Relaxed structures: Ti5InBi2

One point defect at a time was put into Ti5InBi2: Bi vacancy; In-on-Bi antisite. The perfect cell has 32 atoms. Its lattice was held, and the atoms relaxed.

Ti5InBi2 (C2/c), relaxed in r2SCAN:
{"group": "C2/c", "cell": {"a": 12.01, "b": 10.712, "c": 5.432, "beta": 116.89}, "sites": [["Bi", "8f", 0.1648, 0.3352, 0.6649], ["In", "4e", 0, 0, 0.75], ["Ti", "4e", 0, 0.4999, 0.25], ["Ti", "8f", 0.0762, 0.2278, 0.0764], ["Ti", "8f", 0.2278, 0.0762, 0.7277]]}

Ti5InBi2 (C2/c), relaxed in PBEsol:
{"group": "C2/c", "cell": {"a": 11.914, "b": 10.638, "c": 5.364, "beta": 116.76}, "sites": [["Bi", "8f", 0.1654, 0.3346, 0.6652], ["In", "4e", 0, 0.0001, 0.25], ["Ti", "4e", 0, 0.4999, 0.75], ["Ti", "8f", 0.0756, 0.2276, 0.0754], ["Ti", "8f", 0.2276, 0.0756, 0.7278]]}

A neutral Bi vacancy in Ti5InBi2 (C2/c), 32-atom cell, relaxed in r2SCAN:
31
Lattice="-5.3559 -5.3559 -2.7161 5.3559 -5.3559 -2.7161 0 0 10.8642" pbc="T T T"
Bi -1.653 -6.965 -2.859
Ti 0.848 -8.245 -2.716
Ti 2.824 -5.745 -2.742
In -0.052 -10.626 -1.359
Ti 0.216 -4.987 -1.4
Ti 2.93 -4.376 -0.194
Ti -0.787 -8.149 0.031
Bi 1.788 -6.984 -0.007
Bi -1.748 -3.398 0.013
Ti -2.884 -6.081 0.075
Ti 0.926 -2.466 0.062
In 0.017 -10.664 1.352
Ti -0.094 -5.316 1.386
In 0.029 -0.053 1.366
Ti -2.925 -4.421 2.587
Ti 0.735 -8.111 2.703
Ti 2.956 -6.225 2.726
Bi 1.845 -3.569 2.68
Ti -0.807 -2.468 2.832
Bi -1.903 -7.036 2.938
Ti 0.033 -5.237 4.027
Ti -0.762 -8.473 5.358
Bi 1.758 -7.031 5.429
Bi -1.94 -3.775 5.448
Ti 0.668 -2.458 5.353
Ti 2.964 -4.431 5.567
In -5.183 -5.484 6.744
Ti 0.308 -4.964 6.828
Ti -0.791 -2.526 8.056
Ti 1.829 -3.097 8.154
Ti -2.913 -4.443 8.329

A neutral Bi vacancy in Ti5InBi2 (C2/c), 32-atom cell, relaxed in PBEsol:
31
Lattice="-5.319 -5.319 -2.6818 5.319 -5.319 -2.6818 0 0 10.7274" pbc="T T T"
Bi -1.637 -6.912 -2.811
Ti 0.844 -8.191 -2.686
Ti 2.81 -5.703 -2.713
Ti 0.217 -4.953 -1.383
In -0.058 -10.548 -1.343
Ti 2.911 -4.343 -0.191
Ti -0.775 -8.088 0.04
Bi 1.785 -6.937 -0.01
Bi -1.73 -3.362 0.014
Ti -2.866 -6.028 0.067
Ti 0.931 -2.449 0.064
In 0.027 -10.588 1.336
In 0.024 -0.056 1.346
Ti -0.097 -5.286 1.367
Ti -2.908 -4.384 2.545
Ti 0.716 -8.051 2.674
Ti 2.94 -6.19 2.698
Bi 1.84 -3.546 2.656
Ti -0.795 -2.455 2.805
Bi -1.907 -6.984 2.887
Ti 0.03 -5.208 3.975
Ti -0.772 -8.408 5.288
Ti 0.647 -2.445 5.286
Bi 1.748 -6.988 5.364
Bi -1.949 -3.772 5.38
Ti 2.946 -4.405 5.489
In -5.134 -5.445 6.661
Ti 0.302 -4.931 6.744
Ti -0.78 -2.512 7.948
Ti 1.823 -3.068 8.044
Ti -2.892 -4.413 8.232

A neutral In-on-Bi antisite in Ti5InBi2 (C2/c), 32-atom cell, relaxed in r2SCAN:
32
Lattice="-5.3559 -5.3559 -2.7161 5.3559 -5.3559 -2.7161 0 0 10.8642" pbc="T T T"
Ti 0.818 -8.3 -2.705
Bi -1.744 -7.111 -2.734
Ti 2.87 -6.148 -2.718
Ti 0.032 -5.313 -1.379
Ti 0.841 -2.446 -0.05
Ti -0.811 -8.268 0.001
Bi 1.766 -7.113 -0.004
Ti -2.906 -6.162 0.003
Ti 2.912 -4.527 -0.044
Bi -1.757 -3.571 -0.002
Ti -0.001 -5.351 1.358
In -0.007 -0.025 1.356
Ti 0.812 -8.266 2.7
Bi -1.773 -7.119 2.742
Ti 2.902 -6.18 2.715
Ti -2.926 -4.533 2.696
Bi 1.774 -3.583 2.708
Ti -0.822 -2.461 2.731
In 5.342 -5.357 4.076
Ti 0.016 -5.346 4.076
In -0.013 -0.017 4.075
Ti -0.832 -8.283 5.437
Bi 1.766 -7.134 5.432
Ti -2.933 -6.193 5.436
Bi -1.778 -3.609 5.437
Ti 2.895 -4.533 5.471
Ti 0.812 -2.456 5.473
In 5.346 -5.356 6.789
Ti 0.051 -5.316 6.809
Ti -0.795 -2.479 8.139
Ti -2.929 -4.55 8.171
In 1.783 -3.573 8.15

A neutral In-on-Bi antisite in Ti5InBi2 (C2/c), 32-atom cell, relaxed in PBEsol:
32
Lattice="-5.319 -5.319 -2.6818 5.319 -5.319 -2.6818 0 0 10.7274" pbc="T T T"
Ti 0.808 -8.244 -2.675
Bi -1.739 -7.068 -2.697
Ti 2.854 -6.103 -2.684
Ti 0.031 -5.278 -1.368
Ti -0.802 -8.214 0.002
Bi 1.757 -7.07 -0.004
Ti -2.89 -6.116 0.002
Ti 2.893 -4.501 -0.041
Bi -1.75 -3.544 -0.002
Ti 0.829 -2.429 -0.045
Ti 0.002 -5.312 1.338
In -0.007 -0.024 1.339
Ti 0.803 -8.213 2.67
Bi -1.762 -7.071 2.702
Ti 2.883 -6.133 2.681
Ti -2.909 -4.506 2.666
Bi 1.765 -3.554 2.676
Ti -0.812 -2.442 2.694
Ti 0.015 -5.309 4.028
In 5.305 -5.32 4.025
In -0.014 -0.016 4.024
Ti -0.821 -8.228 5.367
Bi 1.759 -7.086 5.364
Ti -2.914 -6.145 5.367
Ti 2.878 -4.503 5.4
Bi -1.768 -3.577 5.369
Ti 0.805 -2.435 5.401
Ti 0.047 -5.281 6.73
In 5.31 -5.321 6.703
In 1.774 -3.545 8.047
Ti -0.786 -2.458 8.038
Ti -2.91 -4.521 8.064
